Relaxed structures from a DFT study of an O vacancy in a stack of monoclinic ZrO2(010) between TiN(001) electrodes with 5.5 more O per nm²

They can include metastable forms and reference structures, such as a clean host or a free molecule. Learned potentials proposed many of the starting structures, and made any amorphous part.

A periodic cell (N60O123Ti60Zr56), relaxed in HSE06:
299
Lattice="10.6607 0 0 3.6445 10.1684 0 0.5174 -0.2549 30.6042" pbc="T T T"
Ti 4.982 3.638 0.04
Ti 3.369 6.173 0.033
Ti 12.155 8.563 0.044
N 11.22 2.279 0.141
Ti 9.865 6.647 0.123
Ti 5.823 7.694 0.063
Ti 8.309 9.243 0.063
N 6.126 9.859 0.124
N 8.937 0.437 0.216
N 4.84 1.316 0.166
N 7.206 3.047 0.189
N 3.055 3.927 0.216
N 5.402 5.635 0.206
N 11.954 6.41 0.161
N 3.672 8.167 0.211
N 10.223 8.954 0.239
N 9.559 4.702 0.272
N 7.85 7.244 0.256
N 0.362 0.096 2.229
Ti 8.968 0.528 2.224
N 6.875 0.938 2.201
Ti 4.799 1.354 2.197
N 2.732 1.772 2.199
Ti 11.306 2.15 2.162
N 9.252 2.605 2.2
N 5.106 3.486 2.165
N 11.656 4.302 2.162
N 7.488 5.155 2.229
N 3.364 6.05 2.182
N 9.901 6.825 2.222
N 5.755 7.734 2.199
Ti 3.689 8.242 2.242
N 12.278 8.552 2.192
N 8.144 9.395 2.162
Ti 6.066 9.922 2.213
Ti 7.203 3.019 2.251
Ti 3.017 3.805 2.26
Ti 9.583 4.664 2.3
Ti 5.405 5.595 2.298
Ti 11.972 6.426 2.284
Ti 7.841 7.264 2.31
Ti 10.216 9.011 2.296
N 8.939 0.514 4.345
N 4.798 1.354 4.325
Ti 2.734 1.759 4.335
N 11.336 2.195 4.316
N 7.19 3.05 4.326
Ti 5.107 3.475 4.312
N 3.052 3.892 4.331
Ti 11.669 4.283 4.296
Ti 7.488 5.159 4.34
N 5.434 5.606 4.35
Ti 3.372 6.029 4.295
N 11.959 6.42 4.339
Ti 9.891 6.846 4.338
Ti 5.748 7.729 4.315
N 3.678 8.147 4.345
Ti 12.269 8.569 4.343
Ti 8.143 9.407 4.277
N 6.059 9.836 4.33
Ti 0.327 0.103 4.386
Ti 6.887 0.932 4.36
Ti 9.264 2.607 4.351
N 9.578 4.722 4.35
N 7.819 7.281 4.369
N 10.205 8.972 4.357
Ti 8.921 0.568 6.432
Ti 4.787 1.308 6.443
N 2.741 1.769 6.428
Ti 7.218 3.044 6.392
N 5.131 3.486 6.442
Ti 3.028 3.889 6.412
Ti 9.605 4.683 6.394
Ti 5.404 5.649 6.399
Ti 11.996 6.393 6.389
Ti 7.799 7.328 6.417
Ti 3.687 8.114 6.425
Ti 10.152 8.988 6.418
N 0.314 0.101 6.502
N 6.863 0.944 6.495
Ti 11.331 2.226 6.452
N 9.264 2.614 6.496
N 11.659 4.305 6.498
N 7.507 5.163 6.46
N 3.365 6.026 6.48
N 9.893 6.831 6.479
N 5.73 7.736 6.499
N 12.267 8.566 6.496
N 8.121 9.408 6.458
Ti 6.079 9.834 6.47
N 4.834 1.481 8.392
N 11.371 2.18 8.441
N 3.118 3.845 8.41
N 9.569 4.703 8.444
N 5.446 5.597 8.415
N 11.955 6.468 8.406
N 5.902 9.877 8.424
N 7.196 3.054 8.494
Ti 5.112 3.521 8.545
N 7.867 7.279 8.501
N 10.18 8.934 8.453
N 8.892 0.579 8.582
Ti 6.904 1.05 8.639
Ti 9.95 6.666 8.605
N 3.646 8.116 8.56
Ti 12.248 8.479 8.642
Ti 0.281 0.204 8.655
Ti 7.449 5.158 8.682
Ti 5.65 7.758 8.764
Ti 11.751 4.234 8.906
Ti 3.331 5.994 8.886
Ti 2.918 1.574 9.016
Ti 9.304 2.723 8.982
Ti 8.346 9.107 9.027
O 3.766 0.302 10.221
O 2.082 5.102 10.305
O 10.642 3.551 10.444
O 5.075 3.424 10.546
O 7.479 5.086 10.506
O 10.155 6.239 10.507
O 6.038 8.092 10.501
O 11.985 8.615 10.546
O 10.685 0.581 10.603
O 6.766 0.856 10.582
O 4.277 6.112 10.596
O 2.46 2.413 10.662
O 8.962 8.574 10.766
O 8.512 2.552 10.94
Zr 8.747 0.32 11.426
Zr 3.508 4.426 11.531
Zr 9.121 4.649 11.511
Zr 6.387 2.514 11.835
Zr 11.499 2.149 11.892
Zr 10.576 7.609 11.929
Zr 7.877 9.777 11.954
Zr 5.219 7.205 12.108
O 4.836 1.307 12.787
O 9.081 6.279 12.824
O 9.995 1.118 12.943
O 3.639 6.08 12.934
O 2.247 3.587 13.046
O 12.035 8.874 13.035
O 10.311 3.635 13.086
O 7.626 3.705 13.111
O 6.739 8.607 13.145
O 2.101 0.997 13.165
O 7.433 1.117 13.151
O 4.954 3.684 13.187
O 4.16 8.579 13.157
O 9.392 8.816 13.242
O 11.63 6.334 13.298
O 6.363 6.172 13.414
Zr 13.287 7.419 14.046
Zr 3.552 2.297 14.128
Zr 8.892 2.331 14.136
Zr 8.025 7.283 14.188
Zr 11.538 4.638 14.507
Zr 5.345 9.633 14.547
Zr 6.206 4.532 14.633
Zr 10.745 9.709 14.602
O 3.439 0.57 15.271
O 8.718 0.653 15.385
O 2.494 5.742 15.358
O 7.874 5.661 15.413
O 2.086 3.226 15.641
O 10.108 3.24 15.653
O 3.889 8.3 15.685
O 6.551 8.297 15.731
O 9.248 8.27 15.711
O 11.899 8.332 15.694
O 4.732 3.218 15.778
O 7.419 3.177 15.757
O 0.747 0.625 15.96
O 6.079 0.629 16.014
O 10.559 5.697 16.004
O 5.214 5.674 16.07
Zr 3.461 4.673 16.691
Zr 8.019 9.657 16.716
Zr 13.356 9.689 16.737
Zr 8.897 4.592 16.777
Zr 11.481 2.327 17.131
Zr 5.304 7.408 17.183
Zr 10.657 7.39 17.186
Zr 6.155 2.272 17.256
O 4.444 1.189 17.874
O 9.817 1.229 17.929
O 8.98 6.308 17.948
O 3.636 6.281 17.97
O 2.281 3.659 18.203
O 7.641 3.687 18.282
O 10.302 3.687 18.325
O 4.107 8.764 18.338
O 6.786 8.787 18.266
O 9.459 8.783 18.337
O 12.114 8.76 18.252
O 1.778 1.165 18.583
O 7.172 1.2 18.646
O 6.339 6.345 18.64
O 11.625 6.288 18.657
O 4.996 3.483 18.801
Zr 3.38 2.175 19.279
Zr 8.873 2.282 19.374
Zr 8.054 7.444 19.363
Zr 13.323 7.393 19.377
Zr 11.582 4.601 19.814
Zr 6.387 4.705 19.768
Zr 5.366 9.618 19.829
Zr 10.729 9.68 19.83
O 3.434 0.579 20.542
O 8.776 0.603 20.571
O 2.582 5.702 20.566
O 8.023 5.716 20.554
O 2.284 3.199 20.931
O 10.141 3.201 20.864
O 3.963 8.256 20.88
O 6.605 8.255 20.929
O 9.292 8.323 20.878
O 11.947 8.3 20.935
O 7.385 3.232 20.993
O 0.773 0.593 21.225
O 6.089 0.657 21.221
O 5.244 5.429 21.285
O 10.64 5.645 21.298
Zr 8.935 4.573 22.048
Zr 8.068 9.665 22.013
Zr 13.415 9.672 22.011
Zr 3.484 4.714 22.113
Zr 11.532 2.303 22.443
Zr 10.702 7.372 22.445
Zr 5.387 7.373 22.465
Zr 6.312 2.221 22.554
O 4.571 1.167 23.175
O 9.871 1.201 23.206
O 3.629 6.347 23.166
O 8.984 6.293 23.163
O 4.972 3.628 23.382
O 2.302 3.702 23.516
O 10.341 3.688 23.533
O 4.163 8.747 23.516
O 6.808 8.71 23.458
O 9.476 8.759 23.519
O 12.139 8.766 23.474
O 7.703 3.649 23.583
O 1.883 1.194 23.761
O 7.26 1.188 23.884
O 6.302 6.247 23.878
O 11.666 6.293 23.873
Zr 3.53 2.288 24.593
Zr 8.003 7.342 24.63
Zr 8.953 2.309 24.719
Zr 13.306 7.389 24.673
Zr 10.714 9.657 25.024
Zr 6.316 4.561 25.14
Zr 11.619 4.632 25.135
Zr 5.341 9.726 25.055
O 3.365 0.6 25.715
O 7.928 5.697 25.831
O 8.678 0.656 25.887
O 2.629 5.688 25.869
O 4.864 3.143 26.013
O 2.222 3.167 26.147
O 10.236 3.284 26.073
O 3.878 8.31 26.063
O 9.256 8.266 26.068
O 11.92 8.35 26.098
O 6.534 8.33 26.182
O 5.922 0.529 26.329
O 11.292 0.683 26.308
O 7.541 3.213 26.31
O 10.585 5.829 26.433
O 5.222 5.603 26.458
Zr 7.968 9.626 27.205
Zr 3.659 4.4 27.349
Zr 13.359 9.667 27.297
Zr 9.121 4.67 27.354
Zr 6.201 2.107 27.592
Zr 5.14 7.32 27.577
Zr 11.607 2.253 27.692
Zr 10.622 7.641 27.674
O 4.453 1.085 28.365
O 4.253 8.942 28.47
O 10.063 3.312 28.603
O 2.086 3.793 28.639
O 12.284 8.407 28.648
O 9.157 8.755 28.65
O 2.088 0.848 28.718
O 7.421 1.006 28.72
O 10.225 0.97 28.695
O 5.232 3.505 28.676
O 3.92 5.993 28.67
O 7.798 4.816 28.804
O 10.163 6.155 28.84
O 6.568 7.582 28.836
Ti 0.727 -0.093 29.987
Ti 3.386 1.178 30.084
Ti 9.816 2.465 30.325
Ti 7.391 0.812 30.515
Ti 12.326 4.039 30.591
Ti 7.944 4.9 30.58

A periodic cell (N60O123Ti60Zr56), relaxed in HSE06:
299
Lattice="10.6607 0 0 3.6445 10.1684 0 0.5174 -0.2549 30.6042" pbc="T T T"
Ti 4.983 3.644 0
Ti 5.817 7.685 0.047
N 11.174 2.305 0.149
Ti 9.868 6.649 0.083
N 6.151 9.848 0.115
N 8.923 0.414 0.208
N 4.849 1.313 0.173
N 7.203 3.05 0.192
N 3.044 3.917 0.217
N 5.393 5.631 0.209
N 11.953 6.405 0.163
N 3.667 8.142 0.219
N 10.221 8.939 0.24
N 9.548 4.702 0.268
N 7.847 7.24 0.251
N 0.362 0.084 2.236
Ti 8.953 0.51 2.208
N 6.868 0.935 2.204
Ti 4.806 1.351 2.189
N 2.728 1.763 2.211
Ti 11.286 2.155 2.15
N 9.241 2.605 2.216
N 5.104 3.477 2.18
N 11.644 4.302 2.173
N 7.488 5.153 2.24
N 3.355 6.04 2.19
N 9.9 6.82 2.228
N 5.746 7.731 2.206
Ti 3.677 8.232 2.219
N 12.277 8.542 2.203
N 8.137 9.391 2.169
Ti 6.065 9.915 2.192
Ti 7.212 3.02 2.25
Ti 2.998 3.807 2.257
Ti 9.6 4.668 2.295
Ti 5.381 5.589 2.302
Ti 11.976 6.423 2.28
Ti 7.836 7.255 2.313
Ti 10.213 8.994 2.296
N 8.937 0.504 4.343
N 4.794 1.346 4.325
Ti 2.721 1.753 4.341
N 11.334 2.184 4.319
N 7.182 3.045 4.33
Ti 5.094 3.478 4.325
N 3.052 3.88 4.333
Ti 11.67 4.261 4.311
Ti 7.477 5.163 4.343
Ti 3.38 6.014 4.304
N 11.953 6.416 4.338
Ti 9.874 6.848 4.345
Ti 5.76 7.715 4.316
N 3.673 8.14 4.35
Ti 8.153 9.389 4.293
N 6.055 9.827 4.329
Ti 0.317 0.107 4.38
Ti 6.892 0.916 4.356
Ti 9.267 2.585 4.353
N 9.573 4.716 4.351
N 5.433 5.598 4.353
N 7.817 7.276 4.372
Ti 12.251 8.578 4.356
N 10.201 8.967 4.358
Ti 8.91 0.551 6.441
N 2.741 1.759 6.423
Ti 7.23 3.037 6.4
N 5.133 3.477 6.442
Ti 3.019 3.881 6.421
Ti 9.616 4.679 6.402
Ti 5.394 5.641 6.405
Ti 11.999 6.388 6.398
Ti 7.804 7.309 6.428
Ti 3.684 8.107 6.444
Ti 10.15 8.975 6.427
N 0.311 0.09 6.491
N 6.861 0.934 6.498
Ti 4.794 1.303 6.46
Ti 11.315 2.213 6.459
N 9.261 2.607 6.487
N 11.655 4.296 6.499
N 7.512 5.151 6.46
N 3.362 6.019 6.481
N 9.896 6.818 6.482
N 5.728 7.729 6.502
N 12.27 8.555 6.497
N 8.116 9.4 6.458
Ti 6.085 9.822 6.499
N 4.84 1.485 8.397
N 11.358 2.171 8.45
N 3.116 3.843 8.411
N 5.447 5.591 8.423
N 11.961 6.452 8.419
N 5.878 9.879 8.43
N 7.201 3.041 8.5
N 9.577 4.684 8.452
N 7.875 7.25 8.51
N 10.188 8.912 8.465
N 8.891 0.573 8.575
Ti 5.114 3.514 8.564
Ti 9.965 6.64 8.647
N 3.647 8.103 8.557
Ti 0.277 0.208 8.707
Ti 6.902 1.046 8.674
Ti 7.456 5.15 8.707
Ti 12.239 8.477 8.671
Ti 5.645 7.728 8.783
Ti 11.755 4.215 8.938
Ti 3.325 5.977 8.912
Ti 2.924 1.558 9.042
Ti 9.305 2.713 9.032
Ti 8.362 9.063 9.078
O 3.785 0.274 10.22
O 2.103 5.08 10.319
O 5.08 3.428 10.534
O 10.65 3.544 10.461
O 7.501 5.069 10.513
O 10.173 6.228 10.519
O 6.055 8.086 10.491
O 11.999 8.608 10.55
O 10.688 0.559 10.604
O 6.769 0.848 10.579
O 2.457 2.383 10.649
O 4.275 6.139 10.596
O 8.966 8.552 10.778
O 8.525 2.538 10.93
Zr 8.755 0.306 11.477
Zr 3.549 4.449 11.577
Zr 9.141 4.64 11.561
Zr 11.533 2.149 11.945
Zr 6.403 2.523 11.856
Zr 10.608 7.584 11.981
Zr 7.9 9.786 11.983
Zr 5.239 7.226 12.132
O 4.866 1.314 12.789
O 9.109 6.283 12.838
O 10.019 1.12 12.948
O 3.681 6.077 12.948
O 2.278 3.572 13.046
O 12.056 8.87 13.036
O 7.46 1.123 13.141
O 10.347 3.633 13.1
O 4.997 3.695 13.139
O 7.667 3.709 13.094
O 6.759 8.61 13.144
O 2.128 0.981 13.159
O 4.176 8.579 13.172
O 9.416 8.82 13.242
O 11.661 6.329 13.314
O 6.394 6.181 13.402
Zr 13.315 7.409 14.094
Zr 3.581 2.297 14.152
Zr 8.92 2.341 14.174
Zr 8.042 7.299 14.226
Zr 6.229 4.551 14.633
Zr 11.578 4.635 14.576
Zr 5.366 9.628 14.588
Zr 10.761 9.707 14.632
O 3.46 0.569 15.276
O 8.741 0.65 15.383
O 2.539 5.715 15.364
O 7.903 5.658 15.403
O 2.135 3.208 15.67
O 4.779 3.208 15.684
O 7.459 3.179 15.724
O 10.145 3.246 15.66
O 3.908 8.308 15.684
O 6.578 8.293 15.736
O 9.266 8.284 15.714
O 11.919 8.325 15.695
O 0.785 0.624 15.985
O 6.09 0.631 15.998
O 10.581 5.704 16.016
O 5.254 5.674 16.06
Zr 3.543 4.625 16.746
Zr 8.915 4.586 16.803
Zr 8.042 9.676 16.765
Zr 13.385 9.687 16.765
Zr 6.188 2.295 17.231
Zr 11.536 2.311 17.196
Zr 5.331 7.394 17.225
Zr 10.667 7.396 17.214
O 4.479 1.216 17.91
O 9.832 1.237 17.926
O 3.626 6.311 17.934
O 8.976 6.305 17.944
O 2.307 3.692 18.237
O 12.123 8.771 18.247
O 7.648 3.678 18.272
O 10.319 3.692 18.323
O 4.125 8.786 18.334
O 6.793 8.779 18.267
O 9.457 8.778 18.338
O 4.977 3.645 18.408
O 1.81 1.23 18.653
O 7.156 1.211 18.652
O 6.289 6.328 18.681
O 11.624 6.311 18.672
Zr 3.521 2.315 19.364
Zr 8.866 2.294 19.372
Zr 8.01 7.389 19.387
Zr 13.341 7.397 19.38
Zr 6.235 4.604 19.833
Zr 11.578 4.604 19.819
Zr 5.397 9.686 19.826
Zr 10.717 9.679 19.829
O 3.468 0.598 20.53
O 8.786 0.593 20.538
O 2.625 5.678 20.528
O 7.971 5.676 20.547
O 2.169 3.21 20.93
O 10.114 3.21 20.863
O 3.951 8.291 20.873
O 6.61 8.297 20.941
O 9.281 8.291 20.877
O 11.943 8.295 20.927
O 7.408 3.213 20.963
O 0.78 0.603 21.254
O 6.113 0.603 21.258
O 5.296 5.64 21.3
O 10.626 5.659 21.288
Zr 3.57 4.583 21.98
Zr 8.906 4.585 22.003
Zr 8.052 9.671 21.988
Zr 13.403 9.68 21.984
Zr 11.522 2.324 22.428
Zr 10.682 7.383 22.42
Zr 6.207 2.301 22.455
Zr 5.351 7.369 22.451
O 4.508 1.2 23.15
O 9.827 1.218 23.18
O 3.657 6.304 23.17
O 8.971 6.299 23.152
O 2.31 3.695 23.492
O 4.992 3.671 23.527
O 7.672 3.686 23.548
O 10.324 3.698 23.53
O 6.791 8.736 23.485
O 4.118 8.769 23.52
O 9.46 8.762 23.521
O 12.121 8.769 23.462
O 1.839 1.213 23.799
O 7.187 1.237 23.875
O 6.298 6.275 23.916
O 11.649 6.301 23.876
Zr 3.52 2.294 24.571
Zr 8.904 2.312 24.636
Zr 7.995 7.339 24.593
Zr 13.327 7.354 24.582
Zr 5.339 9.716 25.02
Zr 10.714 9.688 24.967
Zr 6.278 4.561 25.102
Zr 11.599 4.616 25.08
O 3.352 0.603 25.725
O 7.919 5.703 25.83
O 8.666 0.678 25.866
O 2.611 5.674 25.876
O 3.867 8.288 26.047
O 4.814 3.138 26.078
O 2.178 3.172 26.142
O 10.201 3.273 26.052
O 9.242 8.267 26.067
O 11.911 8.373 26.095
O 6.519 8.337 26.209
O 5.913 0.529 26.327
O 11.277 0.656 26.318
O 7.508 3.234 26.317
O 10.565 5.814 26.425
O 5.199 5.598 26.469
Zr 7.964 9.627 27.157
Zr 13.343 9.656 27.223
Zr 3.597 4.431 27.284
Zr 9.072 4.656 27.278
Zr 5.131 7.322 27.539
Zr 6.184 2.12 27.554
Zr 11.562 2.254 27.639
Zr 10.612 7.628 27.609
O 4.432 1.064 28.379
O 4.222 8.934 28.47
O 10.046 3.319 28.588
O 2.061 3.792 28.641
O 12.263 8.404 28.647
O 2.048 0.876 28.731
O 7.395 1.02 28.724
O 10.195 0.967 28.677
O 5.256 3.482 28.725
O 3.901 5.991 28.673
O 9.145 8.744 28.657
O 7.811 4.832 28.805
O 10.188 6.173 28.848
O 6.538 7.558 28.846
Ti 0.699 -0.067 29.918
Ti 3.417 1.165 30.049
Ti 9.795 2.502 30.289
Ti 7.374 0.819 30.501
Ti 12.323 4.019 30.532
Ti 7.942 4.913 30.566
Ti 3.877 5.914 30.596
Ti 12.648 8.312 30.574
Ti 8.82 8.955 30.6
